Relaxed surfaces of IBi5Ag6Cs12Cl36 (C2/m)

Miller indices refer to the conventional cell with roughly a = 13.1 Å, b = 22.6 Å, c = 13.2 Å, beta = 109.3°. A slab's termination, or an adsorbate's site, needn't be the most stable one. Unless it was free, the lattice is the bulk crystal's, which may come from another functional.

A (13-1) slab (12 Ag, 10 Bi, 72 Cl, 24 Cs and 2 I atoms), relaxed in r2SCAN with the first 66 atoms held:
120
Lattice="15.2388 0 0 3.7978 20.0573 0 0 0 31.4076" pbc="T T F"
Bi 7.611 13.316 12.496
Bi 15.231 13.347 12.542
I 0 0 12.577
Bi 7.619 0 12.577
Bi 3.806 6.71 12.613
Bi 11.425 6.742 12.659
Cl 9.473 14.57 13.923
Cs 15.242 4.488 13.981
Cl 13.366 14.539 14.001
Cl 1.84 1.031 14.086
Cl 13.399 1.046 14.075
Cl 9.572 1.128 14.093
Cl 3.713 4.417 14.089
Cl 11.604 4.457 14.147
Cs 3.807 11.064 14.111
Cl 7.79 11.114 14.106
Cs 11.429 11.281 14.136
Cl 11.507 17.836 14.112
Cl 5.666 1.018 14.169
Cs 7.62 4.435 14.192
Cl 1.856 7.841 14.189
Cl 5.756 7.784 14.229
Cl 13.337 7.937 14.207
Cl 15.138 11.155 14.164
Cl 5.749 14.206 14.175
Cl 17.096 14.289 14.173
Cs 7.446 17.686 14.215
Cs 15.412 17.687 14.215
Cl 9.513 7.767 14.325
Cl 3.862 17.357 14.443
Ag 3.772 2.104 15.643
Ag 11.467 2.122 15.631
Ag 11.393 15.737 15.562
Ag 7.654 8.9 15.765
Ag 15.197 8.883 15.777
Ag 3.83 15.325 15.846
Cl 11.361 13.705 16.965
Cl 1.912 3.238 17.083
Cl 13.327 3.068 17.201
Cl 5.669 3.22 17.179
Cl 9.569 3.163 17.218
Cs 3.805 6.57 17.215
Cl 5.759 9.986 17.239
Cs 7.777 13.376 17.193
Cs 15.05 13.375 17.193
Cl 13.366 16.773 17.235
Cl 9.473 16.856 17.233
Cl 15.324 19.907 17.243
Cl 15.06 6.548 17.26
Cl 7.712 6.588 17.319
Cl 17.092 9.877 17.314
Cl 9.585 9.974 17.321
Cl 13.265 9.958 17.332
Cl 3.716 13.226 17.296
Cs 3.794 19.781 17.271
Cl 7.433 19.948 17.301
Cs 11.416 19.998 17.296
Cs 11.422 6.517 17.427
Cl 17.096 16.523 17.407
Cl 5.749 16.492 17.484
Bi 15.239 4.263 18.749
Bi 7.619 4.294 18.794
Bi 3.806 11.005 18.83
I 11.425 11.005 18.83
Bi 7.611 17.746 18.911
Bi 15.231 17.715 18.866
Cl 7.714 5.939 7.836
Ag 7.641 4.277 9.505
Cs 7.531 8.222 10.303
Cl 6.461 11.696 10.432
Ag 4.104 11.574 10.517
Cl 11.364 8.677 10.62
Ag 10.863 11.007 10.578
Cl 9.685 13.072 10.595
Cl 17.051 12.176 10.703
Cl 7.587 2.295 10.972
Cl 3.783 8.92 11.028
Cl 13.295 12.094 11.058
Cs 11.646 15.91 11.103
Cl 13.381 19.04 11.133
Cs 11.226 2.317 11.225
Cl 5.675 5.431 11.21
Cl 1.894 5.567 11.16
Cl 13.319 5.595 11.206
Cs 15.254 8.784 11.227
Cl 7.126 15.555 11.202
Cl 15.337 15.615 11.158
Cl 9.505 18.918 11.17
Cl 5.592 19.046 11.163
Cl 17.217 19.055 11.162
Cs 4.002 2.284 11.255
Cl 9.531 5.437 11.338
Cs 3.665 15.766 11.403
Cs 11.558 15.296 20.005
Cl 1.894 5.568 20.07
Cs 11.41 2.221 20.18
Cl 9.532 5.437 20.248
Cl 13.345 5.41 20.202
Cl 5.751 5.574 20.198
Cs 7.423 8.721 20.152
Cs 15.438 8.688 20.183
Cl 9.631 12.016 20.245
Cl 13.245 12.007 20.246
Cl 5.718 12.144 20.238
Cl 15.125 15.447 20.25
Cl 8.097 15.507 20.206
Cl 17.08 12.022 20.275
Cs 3.577 15.152 20.304
Cl 17.166 18.968 20.35
Cl 7.642 2.084 20.379
Cl 3.838 8.71 20.436
Cl 13.411 18.886 20.705
Cl 15.3 2.328 20.788
Cl 5.537 17.99 20.813
Ag 4.36 20.055 20.83
Ag 11.119 19.488 20.891
Cl 8.762 19.366 20.976
Cs 3.895 2.783 21.105
Ag 3.784 6.728 21.903
Cl 3.711 5.065 23.572

A (10-1) slab (12 Ag, 10 Bi, 72 Cl, 24 Cs and 2 I atoms), relaxed in r2SCAN with the first 24 atoms held:
120
Lattice="15.2388 0 0 0 22.7981 0 0 0 27.4834" pbc="T T F"
Cl 7.563 0 13.21
Cs 3.979 0 13.611
Cs 11.252 0 13.612
Cs 7.631 3.705 13.597
Cs 7.631 19.093 13.597
Cl 3.992 3.825 13.717
Cl 11.34 3.754 13.717
Cs 11.432 7.55 13.722
Cl 11.523 11.399 13.691
Cs 11.432 15.248 13.722
Cl 3.992 18.973 13.717
Cl 11.34 19.044 13.717
Cl 15.157 0 13.792
Cs 0.009 3.849 13.761
Cl 0.101 7.645 13.766
Cl 7.449 7.574 13.766
Cl 0.101 15.153 13.766
Cl 7.449 15.224 13.766
Cs 0.009 18.949 13.761
Cs 3.81 7.694 13.886
Cs 0.189 11.399 13.872
Cs 7.462 11.399 13.873
Cs 3.81 15.104 13.886
Cl 3.878 11.399 14.273
Cl 0.055 0 8.202
Cl 7.578 0 8.233
Cl 3.661 3.582 8.293
Cl 11.578 3.58 8.283
Cl 3.661 19.216 8.293
Cl 11.578 19.218 8.283
Cs 7.676 3.54 8.572
Cs 7.676 19.258 8.572
Cs 3.73 0 8.71
Cs 11.582 0 8.702
Cs 0.005 3.572 8.692
Cs 0.005 19.226 8.692
Ag 7.605 0 10.731
Cl 5.842 5.765 10.72
Cl 5.842 17.033 10.72
Ag 0.047 0 10.776
I 3.84 11.399 10.845
Cl 5.622 2.039 10.943
Bi 11.477 3.903 10.941
Bi 3.803 3.963 10.917
Cl 9.457 5.712 10.887
Cl 1.801 5.86 10.88
Cl 1.801 16.938 10.88
Cl 9.457 17.086 10.887
Bi 3.803 18.836 10.917
Bi 11.477 18.895 10.941
Cl 5.622 20.759 10.943
Cl 9.642 1.966 10.951
Cl 13.483 5.756 10.998
Cl 2.003 9.586 10.982
Cl 5.667 9.564 10.982
Cl 2.003 13.212 10.982
Cl 5.667 13.234 10.982
Cl 13.483 17.042 10.998
Cl 9.642 20.832 10.951
Ag 0.053 7.765 11.13
Ag 0.053 15.033 11.13
Cl 13.373 1.915 11.17
Cl 1.926 1.967 11.201
Ag 7.592 7.696 11.153
Cl 13.364 9.519 11.187
Bi 11.434 11.399 11.174
Cl 13.364 13.279 11.187
Ag 7.592 15.102 11.153
Cl 1.926 20.832 11.201
Cl 13.373 20.883 11.17
Cl 9.502 9.504 11.301
Cl 9.502 13.294 11.301
Cl 1.939 1.895 16.182
Cl 1.939 20.903 16.182
Bi 0.007 0 16.309
Cl 13.316 1.88 16.296
Ag 3.849 3.703 16.331
Cl 9.515 9.432 16.282
Cl 13.307 9.484 16.313
Cl 13.307 13.314 16.313
Cl 9.515 13.366 16.282
Ag 3.849 19.095 16.331
Cl 13.316 20.918 16.296
Ag 11.388 3.634 16.354
Ag 11.388 19.164 16.354
Cl 5.774 1.835 16.501
Cl 9.438 1.813 16.502
Cl 13.197 5.643 16.485
Bi 15.203 7.496 16.542
Cl 1.799 9.433 16.532
Cl 5.819 9.36 16.541
Cl 1.799 13.365 16.532
Cl 5.819 13.438 16.541
Bi 15.203 15.302 16.542
Cl 13.197 17.155 16.485
Cl 5.774 20.963 16.501
Cl 9.438 20.985 16.502
I 7.601 0 16.639
Cl 9.64 5.539 16.603
Cl 1.984 5.687 16.596
Bi 7.638 7.436 16.567
Bi 7.638 15.362 16.567
Cl 1.984 17.111 16.596
Cl 9.64 17.259 16.603
Ag 11.394 11.399 16.707
Cl 5.599 5.634 16.763
Ag 3.836 11.399 16.753
Cl 5.599 17.164 16.763
Cs 11.436 7.827 18.791
Cs 7.711 11.399 18.773
Cs 15.097 11.399 18.781
Cs 11.436 14.971 18.791
Cs 3.765 7.859 18.911
Cs 3.765 14.939 18.911
Cl 7.78 7.817 19.191
Cl 15.102 7.819 19.2
Cl 7.78 14.981 19.191
Cl 15.102 14.979 19.2
Cl 3.863 11.399 19.25
Cl 11.386 11.399 19.281

A (20-1) slab (12 Ag, 10 Bi, 72 Cl, 24 Cs and 2 I atoms), relaxed in r2SCAN with the first 43 atoms held:
120
Lattice="17.0509 0 0 -1.8097 16.9546 0 0 0 29.5311" pbc="T T F"
Cl 9.417 6.862 12.552
Cs 6.861 4.178 12.93
Cs 11.815 9.689 12.93
Cl 4.097 1.46 13.003
Cl 3.364 9.765 13.019
Cl 5.888 12.574 13.019
Cl 14.225 12.726 13.003
Cl 0.837 7.024 13.109
Cl 8.346 15.377 13.109
Cs -0.295 15.593 13.105
Cl 12.613 1.346 13.177
Cl 15.241 4.27 13.177
Ag 3.392 7.279 13.891
Ag 8.363 12.81 13.891
Ag 15.217 1.648 14.122
Cs 11.759 4.757 14.514
Cl 9.275 1.942 14.647
Cl 14.294 7.526 14.647
Cl 5.95 7.522 14.73
Cl 8.393 10.24 14.73
Cs -0.159 10.295 14.692
Cl 2.485 13.094 14.703
Cs 4.987 16.02 14.692
Cl 3.378 4.832 14.801
Cl 10.796 13.083 14.801
Cl 0.806 1.98 14.929
Cl 13.358 15.943 14.929
Bi 3.387 2.197 15.537
I 8.401 7.776 15.537
Bi 13.416 13.354 15.537
Cl -1.054 13.572 16.145
Cl 1.634 16.563 16.145
Cl 6.007 2.469 16.273
Cl 8.409 5.311 16.344
Cl 10.852 8.029 16.344
Cl 13.424 10.72 16.273
Cl 14.318 2.457 16.371
Cs -0.089 5.256 16.382
Cl 2.508 8.025 16.427
Cl 7.528 13.609 16.427
Cs 10.006 16.486 16.382
Cs 5.043 10.794 16.56
Ag 1.585 13.903 16.952
Cl 4.856 8.173 8.303
Cl 7.629 11.259 8.303
Cl 2.448 5.385 8.538
Cl 10.146 13.949 8.538
Bi 5.003 5.67 8.932
Bi 10.134 11.378 8.932
Cl 3.074 0.661 9.209
Cl 14.911 13.828 9.209
I -0.351 15.643 9.197
Cl 7.682 5.881 9.474
Cl 10.209 8.691 9.474
Cl 4.174 11.575 9.823
Cl 11.275 0.213 9.931
Cl 16.226 5.721 9.931
Cs 1.752 8.619 9.938
Cs 6.857 14.298 9.938
Cl 5.19 3.138 10.003
Cl 12.671 11.461 10.003
Cs 13.742 2.974 10.216
Ag 10.157 6.198 10.293
Ag 5.155 0.598 10.63
Ag 15.194 11.765 10.63
Cs 6.924 9.104 11.043
Cl 10.307 3.566 11.245
Cl 12.79 6.327 11.245
Cl 7.583 0.61 11.374
Cl 4.466 6.38 11.362
Cl 15.44 9.349 11.374
Cl 9.371 11.837 11.362
Cl 0.697 12.064 11.402
Cl 3.319 14.981 11.402
Cs 1.645 3.517 11.463
Cs 11.919 14.946 11.463
Cl 16.052 0.898 11.843
Bi 10.189 1.047 12.134
Bi 15.282 6.712 12.134
Bi 3.288 12.372 12.086
Ag 8.472 2.72 17.135
Ag 13.436 8.242 17.135
Cl 8.508 0.018 17.822
Cl 16.126 8.492 17.822
Cl 11.021 2.887 17.85
Cl 13.54 5.69 17.85
Cl 1.644 11.238 17.94
Cl 4.242 14.127 17.94
Cl 2.704 3.03 17.989
Cs 5.179 5.654 18.016
Cs 10.169 11.205 18.016
Cl 12.516 13.944 17.989
Bi 13.557 3.141 18.885
Bi 1.496 8.784 18.916
Bi 6.666 14.535 18.916
Cl 7.896 8.23 19.008
Cl 0.817 14.594 19.269
Cs 4.947 0.592 19.357
Cs 10.325 6.047 19.384
Cs 15.178 11.973 19.357
Cs -1.767 16.916 19.377
Cl 7.673 3.464 19.467
Cl 12.611 8.958 19.467
Cl 13.461 0.603 19.689
Cl 16.07 3.506 19.689
Cl 1.475 6.13 19.832
Cl 9.302 14.837 19.832
Ag 6.273 9.689 19.935
Cl 3.853 9.219 20.27
Cl 6.484 12.145 20.27
Ag 1.682 3.739 20.454
Ag 11.702 14.886 20.454
Cs 10.03 1.252 20.814
Cs 15.061 6.848 20.814
Cs 2.996 12.635 20.942
Cl 0.271 9.726 21.071
Cl 5.599 15.653 21.071
Cl 12.533 4.061 21.184
Cl 2.336 1.656 21.426
Cl 13.842 14.456 21.426
